Relaxed structures: Im-3m Li(100) on Pmmn Cu3Sn(001)

10 cells of Li(100) on 5 of Cu3Sn(001), with [001] along [110]; the film is strained by +0.8% and −4.0% in the plane and +3.2% along its normal. The learned potential PET-MAD placed the film on the substrate, for up to three pairs of terminations. DFT then relaxed up to 6 Å on each side of the interface, with the rest of the substrate held and the rest of the film rigid, and the same atoms of each slab alone.

The interface (Cu90Li70Sn30), relaxed in r2SCAN+rVV10:
190
Lattice="4.282 5.4595 0 -12.8459 10.9189 0 0 0 38.4" pbc="T T F"
Sn -6.424 5.46 6.892
Sn -2.142 5.46 6.892
Sn 2.14 5.46 6.892
Sn -10.706 10.92 6.892
Sn -6.424 10.92 6.892
Cu -2.141 2.728 7.295
Cu 2.141 2.728 7.295
Cu -6.423 8.188 7.295
Cu -2.141 8.188 7.295
Cu -6.423 13.647 7.295
Cu 0.002 1.388 7.815
Cu -4.282 4.071 7.817
Cu 0 4.071 7.817
Cu -4.28 6.847 7.815
Cu 0.002 6.847 7.815
Cu -8.564 9.53 7.817
Cu -4.282 9.53 7.817
Cu -8.562 12.307 7.815
Cu -4.28 12.307 7.815
Cu -8.564 14.99 7.817
Cu -2.141 4.147 9.338
Cu 2.141 4.147 9.338
Cu -6.423 6.771 9.339
Cu -2.141 6.772 9.339
Cu 2.141 6.771 9.339
Cu -10.705 9.606 9.338
Cu -6.423 9.606 9.338
Cu -2.141 9.606 9.338
Cu -10.705 12.231 9.339
Cu -6.423 12.231 9.339
Cu -0.001 0.001 9.96
Cu -4.283 5.46 9.96
Cu -0.001 5.46 9.96
Cu -8.565 10.92 9.96
Cu -4.283 10.92 9.96
Sn 0.002 2.73 10.194
Sn -8.562 8.189 10.194
Sn -4.28 8.189 10.194
Sn 0.002 8.189 10.194
Sn -8.562 13.649 10.194
Sn -6.423 5.459 11.697
Sn -2.141 5.46 11.697
Sn 2.141 5.46 11.697
Sn -10.705 10.919 11.697
Sn -6.423 10.919 11.697
Cu -2.141 2.73 11.883
Cu 2.141 2.73 11.883
Cu -6.423 8.189 11.883
Cu -2.141 8.189 11.883
Cu -6.423 13.649 11.883
Cu 0 1.378 12.575
Cu -4.282 4.081 12.575
Cu 0 4.081 12.575
Cu -4.282 6.838 12.575
Cu 0 6.838 12.575
Cu -8.564 9.541 12.575
Cu -4.282 9.541 12.575
Cu -8.564 12.297 12.575
Cu -4.282 12.297 12.575
Cu -8.564 15 12.575
Cu -2.141 4.108 14.061
Cu 2.141 4.108 14.061
Cu -6.423 6.811 14.061
Cu -2.141 6.811 14.061
Cu 2.141 6.811 14.061
Cu -10.705 9.568 14.061
Cu -6.423 9.568 14.061
Cu -2.141 9.568 14.061
Cu -10.705 12.27 14.061
Cu -6.423 12.27 14.061
Cu -4.272 5.463 14.732
Cu 0.004 5.452 14.714
Cu 4.264 5.453 14.712
Cu -8.559 10.929 14.718
Cu -4.283 10.931 14.706
Sn -8.558 8.203 14.919
Sn -4.293 8.195 14.921
Sn 0.023 8.195 14.924
Sn -8.579 13.651 14.943
Sn -0.002 2.702 14.952
Sn -2.097 5.435 16.499
Sn 2.127 5.456 16.517
Cu -2.14 8.224 16.52
Sn -10.719 10.921 16.46
Sn -6.395 10.887 16.472
Sn -2.18 10.898 16.467
Cu -6.425 13.668 16.529
Cu -6.428 8.216 16.597
Cu -2.125 2.691 16.708
Cu -10.696 13.627 16.658
Cu -4.286 6.842 17.248
Cu 0.013 3.886 17.306
Cu -4.299 4.056 17.321
Cu 0.018 6.989 17.301
Cu -8.567 12.305 17.339
Cu -4.279 12.373 17.276
Cu -4.27 9.369 17.406
Cu -8.542 9.508 17.36
Cu -8.567 14.911 17.381
Cu -0.018 1.335 17.459
Cu -6.401 6.847 18.692
Cu -2.184 7.013 18.669
Cu -10.684 9.562 18.747
Cu -6.413 12.33 18.651
Cu 2.152 4.129 18.838
Cu -10.674 12.232 18.824
Cu -2.196 4.091 18.853
Cu -6.415 9.612 18.93
Cu -2.155 9.653 18.939
Cu -0.14 5.441 19.124
Cu 2.162 6.735 19.057
Cu -4.27 5.493 19.326
Cu -4.294 10.93 19.317
Cu -8.561 10.879 19.492
Cu -8.53 16.263 19.532
Sn -8.533 8.09 19.793
Sn -0.025 8.15 19.848
Sn 0.06 2.783 19.857
Sn -4.366 8.122 19.923
Sn -8.466 13.553 19.877
Li -2.084 6.146 20.886
Li -6.418 11.934 20.978
Li -6.554 6.435 21.07
Li -10.266 9.572 21.154
Li -11.112 12.03 21.234
Li -2.095 3.404 21.33
Li 2.477 3.794 21.285
Li 0.719 5.768 21.285
Li -2.17 8.777 21.436
Li -4.38 4.865 21.733
Li -6.981 9.338 21.737
Li -4.339 10.218 21.756
Li -0.972 0.885 21.865
Li -8.799 11.889 22.328
Li -7.934 14.621 22.684
Li 0.336 3.251 22.799
Li -4.363 7.467 22.754
Li -4.7 12.913 22.75
Li 0.151 7.828 22.955
Li -1.756 5.433 23.543
Li 1.046 5.492 24.387
Li -6.732 7.015 24.415
Li -9.377 9.678 24.395
Li -11.854 11.588 24.352
Li -2.224 8.093 24.545
Li -4.78 10.003 24.505
Li -6.996 12.13 24.468
Li -9.93 14.071 24.491
Li -1.709 2.719 24.618
Li -4.361 5.002 24.604
Li 0.719 3.117 26.42
Li -1.85 5.301 26.42
Li 2.86 5.846 26.42
Li -4.419 7.484 26.42
Li 0.291 8.03 26.42
Li -6.989 9.668 26.42
Li -2.278 10.214 26.42
Li -9.558 11.852 26.42
Li -4.848 12.398 26.42
Li -7.417 14.582 26.42
Li -1.639 2.846 28.159
Li -4.209 5.03 28.159
Li 0.501 5.576 28.159
Li -6.778 7.214 28.159
Li -2.068 7.76 28.159
Li -9.347 9.398 28.159
Li -4.637 9.944 28.159
Li -11.916 11.582 28.159
Li -7.206 12.128 28.159
Li -9.775 14.311 28.159
Li 0.715 3.125 29.904
Li -1.854 5.308 29.904
Li 2.856 5.854 29.904
Li -4.423 7.492 29.904
Li 0.287 8.038 29.904
Li -6.993 9.676 29.904
Li -2.283 10.222 29.904
Li -9.562 11.86 29.904
Li -4.852 12.406 29.904
Li -7.421 14.589 29.904
Li -1.643 2.856 31.805
Li -4.213 5.04 31.805
Li 0.498 5.586 31.805
Li -6.782 7.223 31.805
Li -2.072 7.769 31.805
Li -9.351 9.407 31.805
Li -4.641 9.953 31.805
Li -11.92 11.591 31.805
Li -7.21 12.137 31.805
Li -9.779 14.321 31.805

The strained slab of Im-3m Li(100) alone (Li70), relaxed in r2SCAN+rVV10:
70
Lattice="4.282 5.4595 0 -12.8459 10.9189 0 0 0 24" pbc="T T F"
Li -1.607 2.849 6.407
Li -4.176 5.032 6.407
Li 0.534 5.579 6.407
Li -6.745 7.216 6.407
Li -2.035 7.762 6.407
Li -9.315 9.4 6.407
Li -4.604 9.946 6.407
Li -11.884 11.584 6.407
Li -7.174 12.13 6.407
Li -9.743 14.314 6.407
Li 0.749 3.12 8.356
Li -1.82 5.303 8.356
Li 2.89 5.849 8.356
Li -4.389 7.487 8.356
Li 0.321 8.033 8.356
Li -6.959 9.671 8.356
Li -2.249 10.217 8.356
Li -9.528 11.855 8.356
Li -4.818 12.401 8.356
Li -7.387 14.585 8.356
Li -1.605 2.844 10.212
Li -4.174 5.028 10.212
Li 0.536 5.574 10.212
Li -6.743 7.212 10.212
Li -2.033 7.758 10.212
Li -9.312 9.395 10.212
Li -4.602 9.941 10.212
Li -11.882 11.579 10.212
Li -7.171 12.125 10.212
Li -9.741 14.309 10.212
Li 0.751 3.115 12
Li -1.818 5.298 12
Li 2.892 5.844 12
Li -4.387 7.482 12
Li 0.323 8.028 12
Li -6.956 9.666 12
Li -2.246 10.212 12
Li -9.525 11.85 12
Li -4.815 12.396 12
Li -7.384 14.58 12
Li -1.607 2.844 13.739
Li -4.176 5.028 13.739
Li 0.534 5.574 13.739
Li -6.745 7.212 13.739
Li -2.035 7.758 13.739
Li -9.314 9.396 13.739
Li -4.604 9.942 13.739
Li -11.884 11.579 13.739
Li -7.174 12.125 13.739
Li -9.743 14.309 13.739
Li 0.747 3.123 15.484
Li -1.822 5.306 15.484
Li 2.888 5.852 15.484
Li -4.391 7.49 15.484
Li 0.319 8.036 15.484
Li -6.96 9.674 15.484
Li -2.25 10.22 15.484
Li -9.529 11.858 15.484
Li -4.819 12.404 15.484
Li -7.388 14.587 15.484
Li -1.611 2.854 17.385
Li -4.18 5.038 17.385
Li 0.53 5.584 17.385
Li -6.749 7.221 17.385
Li -2.039 7.767 17.385
Li -9.319 9.405 17.385
Li -4.608 9.951 17.385
Li -11.888 11.589 17.385
Li -7.178 12.135 17.385
Li -9.747 14.319 17.385
